Relaxed structures: P63/mmc Hf(10-10) on P42/mnm MgTa2O6(101)

6 cells of Hf(10-10) on 2 of MgTa2O6(101), with [1-210] along [010]; the film is strained by +2.7% and −1.4% in the plane and +0.0% along its normal. The learned potential PET-MAD placed the film on the substrate, for up to three pairs of terminations. DFT then relaxed up to 6 Å on each side of the interface, with the rest of the substrate held and the rest of the film rigid, and the same atoms of each slab alone.

The interface (Hf60Mg20O120Ta40), relaxed in r2SCAN+rVV10:
240
Lattice="9.4115 0 0 0 10.3119 0 0 0 48" pbc="T T F"
O 4.175 10.279 6.634
O 8.88 10.279 6.634
O 1.292 3.389 6.816
O 5.998 3.389 6.816
Mg 0.153 1.803 7.044
Mg 4.858 1.803 7.044
O 3.883 7.61 7.979
O 8.589 7.61 7.979
O 3.348 2.398 8.202
O 8.054 2.398 8.202
Ta 4.54 9.388 8.18
Ta 9.245 9.388 8.18
Ta 2.143 4.157 8.256
Ta 6.849 4.157 8.256
O 1.369 5.855 8.258
O 6.075 5.855 8.258
O 1.134 0.635 8.38
O 5.84 0.635 8.38
O 3.772 4.888 9.18
O 8.478 4.888 9.18
Ta 0.018 6.63 9.453
Ta 4.724 6.63 9.453
O 1.002 8.355 9.54
O 5.708 8.355 9.54
O 3.344 10.017 9.467
O 8.05 10.017 9.467
Ta 2.395 1.444 9.594
Ta 7.101 1.444 9.594
O 1.368 3.18 9.68
O 6.074 3.18 9.68
O 3.339 7.137 10.819
O 8.045 7.137 10.819
O 3.754 2.049 10.883
O 8.46 2.049 10.883
Mg 4.661 3.934 10.957
Mg 9.367 3.934 10.957
O 0.975 5.746 11.011
O 5.68 5.746 11.011
Mg 2.318 8.99 10.955
Mg 7.023 8.99 10.955
O 1.413 0.574 11.085
O 6.118 0.574 11.085
O 3.242 4.536 12.238
O 7.948 4.536 12.238
O 3.807 9.691 12.245
O 8.513 9.691 12.245
Ta 0 1.157 12.334
Ta 4.706 1.157 12.334
Ta 2.353 6.313 12.334
Ta 7.059 6.313 12.334
O 0.95 2.876 12.52
O 5.656 2.876 12.52
O 1.403 8.032 12.52
O 6.108 8.032 12.52
O 3.303 1.855 13.552
O 8.009 1.855 13.552
O 3.756 7.011 13.552
O 8.461 7.011 13.552
Ta 2.353 3.574 13.738
Ta 7.059 3.574 13.738
Ta 0 8.73 13.738
Ta 4.706 8.73 13.738
O 0.897 0.197 13.834
O 5.603 0.197 13.834
O 1.456 5.353 13.834
O 6.162 5.353 13.834
O 3.756 4.156 15.016
O 8.461 4.156 15.016
O 3.303 9.312 15.016
O 8.009 9.312 15.016
Mg 2.353 0.861 15.13
Mg 7.059 0.861 15.13
Mg 0 6.017 15.13
Mg 4.706 6.017 15.13
O 1.403 2.722 15.243
O 6.108 2.722 15.243
O 0.95 7.878 15.243
O 5.656 7.878 15.243
O 3.809 1.526 16.425
O 8.515 1.526 16.425
O 3.25 6.681 16.425
O 7.955 6.681 16.425
Ta 0 3.304 16.521
Ta 4.706 3.304 16.521
Ta 2.353 8.46 16.521
Ta 7.059 8.46 16.521
O 0.95 5.023 16.707
O 5.656 5.023 16.707
O 1.403 10.179 16.707
O 6.108 10.179 16.707
O 3.303 4.002 17.739
O 8.009 4.002 17.739
O 3.756 9.158 17.739
O 8.461 9.158 17.739
Ta 0 0.566 17.925
Ta 4.706 0.566 17.925
Ta 2.353 5.721 17.925
Ta 7.059 5.721 17.925
O 0.897 2.344 18.021
O 5.603 2.344 18.021
O 1.456 7.5 18.021
O 6.162 7.5 18.021
O 3.303 1.148 19.203
O 8.009 1.148 19.203
O 3.756 6.303 19.203
O 8.461 6.303 19.203
Mg 2.353 3.008 19.317
Mg 7.059 3.008 19.317
Mg 0 8.165 19.317
Mg 4.706 8.165 19.317
O 1.403 4.87 19.43
O 6.108 4.87 19.43
O 0.95 10.025 19.43
O 5.656 10.025 19.43
O 3.809 3.673 20.613
O 8.515 3.673 20.613
O 3.25 8.829 20.613
O 7.955 8.829 20.613
Ta 2.353 0.296 20.708
Ta 7.059 0.296 20.708
Ta 0 5.452 20.708
Ta 4.706 5.452 20.708
O 1.403 2.015 20.894
O 6.108 2.015 20.894
O 0.95 7.171 20.894
O 5.656 7.171 20.894
O 3.756 0.994 21.927
O 8.461 0.994 21.927
O 3.303 6.15 21.927
O 8.009 6.15 21.927
Ta 0.007 2.72 22.114
Ta 4.695 2.712 22.133
Ta 2.344 7.864 22.122
Ta 7.062 7.873 22.103
O 0.901 4.498 22.206
O 5.595 4.496 22.209
O 1.462 9.645 22.211
O 6.161 9.645 22.212
O 3.319 3.297 23.403
O 8.039 3.319 23.378
O 3.739 8.455 23.419
O 8.43 8.474 23.373
Mg 9.391 10.288 23.45
Mg 4.743 0.002 23.499
Mg 7.063 5.119 23.459
Mg 2.345 5.157 23.509
O 0.965 1.868 23.612
O 5.717 1.862 23.599
O 1.344 7.024 23.605
O 6.084 7.015 23.614
O 3.355 0.685 24.812
O 8.069 0.628 24.861
Ta 7.182 2.307 24.887
O 3.731 5.83 24.894
O 8.378 5.816 24.899
Ta 9.29 7.494 24.897
Ta 4.722 7.593 24.914
Ta 2.318 2.462 24.957
O 0.881 9.319 25.049
O 6.171 4.135 25.068
O 1.377 4.184 25.118
O 5.622 9.301 25.205
Ta 2.279 9.977 26.037
O 8.454 3.15 26.124
O 3.654 3.254 26.116
Ta 4.798 4.739 26.131
O 3.303 8.292 26.146
O 7.966 8.315 26.125
O 1.504 1.43 26.338
O 6.207 1.506 26.346
Ta 9.373 4.756 26.327
O 5.611 6.615 26.361
O 0.863 6.747 26.364
Ta 6.99 10.05 26.415
Mg 2.327 7.175 27.592
Mg 7.1 7.16 27.571
O 8.124 5.329 27.82
O 2.051 9.654 27.945
O 8.196 10.293 27.943
O 5.139 4.539 28.009
Hf 0.381 9.978 29.272
Hf 3.551 4.715 29.432
Hf 6.771 4.698 29.375
Hf 0.455 4.925 29.375
Hf 3.573 9.875 29.45
Hf 6.697 9.923 29.482
Hf 5.175 7.327 30.432
Hf 5.117 2.143 30.548
Hf 1.968 2.184 30.501
Hf 8.29 2.208 30.545
Hf 2.033 7.293 30.596
Hf 8.323 7.379 30.57
Hf 2.006 4.733 32.147
Hf 5.144 4.756 32.089
Hf 8.291 4.77 32.102
Hf 1.978 9.914 32.061
Hf 5.125 9.893 32.149
Hf 8.296 9.943 32.118
Hf 6.7 2.188 33.149
Hf 0.432 2.18 33.171
Hf 3.568 2.167 33.158
Hf 0.445 7.338 33.197
Hf 3.585 7.331 33.172
Hf 6.716 7.34 33.152
Hf 0.438 4.756 34.954
Hf 3.575 4.756 34.954
Hf 6.712 4.756 34.954
Hf 0.438 9.912 34.954
Hf 3.575 9.912 34.954
Hf 6.712 9.912 34.954
Hf 2.006 2.178 35.895
Hf 5.143 2.178 35.895
Hf 8.28 2.178 35.895
Hf 2.006 7.334 35.895
Hf 5.143 7.334 35.895
Hf 8.28 7.334 35.895
Hf 2.001 4.756 37.707
Hf 5.138 4.756 37.707
Hf 8.275 4.756 37.707
Hf 2.001 9.912 37.707
Hf 5.138 9.912 37.707
Hf 8.275 9.912 37.707
Hf 0.43 2.184 38.661
Hf 3.567 2.184 38.661
Hf 6.704 2.184 38.661
Hf 0.43 7.34 38.661
Hf 3.567 7.34 38.661
Hf 6.704 7.34 38.661
Hf 0.425 4.756 40.425
Hf 3.562 4.756 40.425
Hf 6.699 4.756 40.425
Hf 0.425 9.912 40.425
Hf 3.562 9.912 40.425
Hf 6.699 9.912 40.425
Hf 1.991 2.183 41.304
Hf 5.128 2.183 41.304
Hf 8.265 2.183 41.304
Hf 1.991 7.339 41.304
Hf 5.128 7.339 41.304
Hf 8.265 7.339 41.304

The strained slab of P63/mmc Hf(10-10) alone (Hf60), relaxed in r2SCAN+rVV10:
60
Lattice="9.4115 0 0 0 10.3119 0 0 0 25.6" pbc="T T F"
Hf 0.226 4.747 6.933
Hf 3.364 4.749 6.933
Hf 6.501 4.747 6.933
Hf 0.226 9.903 6.933
Hf 3.363 9.905 6.933
Hf 6.501 9.902 6.933
Hf 1.794 2.164 7.829
Hf 4.931 2.165 7.829
Hf 8.068 2.167 7.829
Hf 1.794 7.32 7.828
Hf 4.931 7.321 7.829
Hf 8.068 7.323 7.829
Hf 1.795 4.743 9.564
Hf 4.932 4.744 9.564
Hf 8.069 4.746 9.564
Hf 1.795 9.899 9.565
Hf 4.932 9.9 9.564
Hf 8.069 9.902 9.564
Hf 0.226 2.166 10.525
Hf 3.363 2.165 10.525
Hf 6.5 2.166 10.525
Hf 0.226 7.322 10.525
Hf 3.363 7.321 10.525
Hf 6.5 7.322 10.525
Hf 0.229 4.742 12.336
Hf 3.366 4.742 12.336
Hf 6.503 4.742 12.336
Hf 0.229 9.898 12.336
Hf 3.366 9.898 12.336
Hf 6.503 9.898 12.336
Hf 1.797 2.164 13.277
Hf 4.934 2.164 13.277
Hf 8.071 2.164 13.277
Hf 1.797 7.32 13.277
Hf 4.934 7.32 13.277
Hf 8.071 7.32 13.277
Hf 1.791 4.742 15.089
Hf 4.929 4.742 15.089
Hf 8.066 4.742 15.089
Hf 1.791 9.898 15.089
Hf 4.929 9.898 15.089
Hf 8.066 9.898 15.089
Hf 0.221 2.17 16.043
Hf 3.358 2.17 16.043
Hf 6.495 2.17 16.043
Hf 0.221 7.326 16.043
Hf 3.358 7.326 16.043
Hf 6.495 7.326 16.043
Hf 0.216 4.742 17.806
Hf 3.353 4.742 17.806
Hf 6.49 4.742 17.806
Hf 0.216 9.898 17.806
Hf 3.353 9.898 17.806
Hf 6.49 9.898 17.806
Hf 1.782 2.169 18.686
Hf 4.919 2.169 18.686
Hf 8.056 2.169 18.686
Hf 1.782 7.325 18.686
Hf 4.919 7.325 18.686
Hf 8.056 7.325 18.686
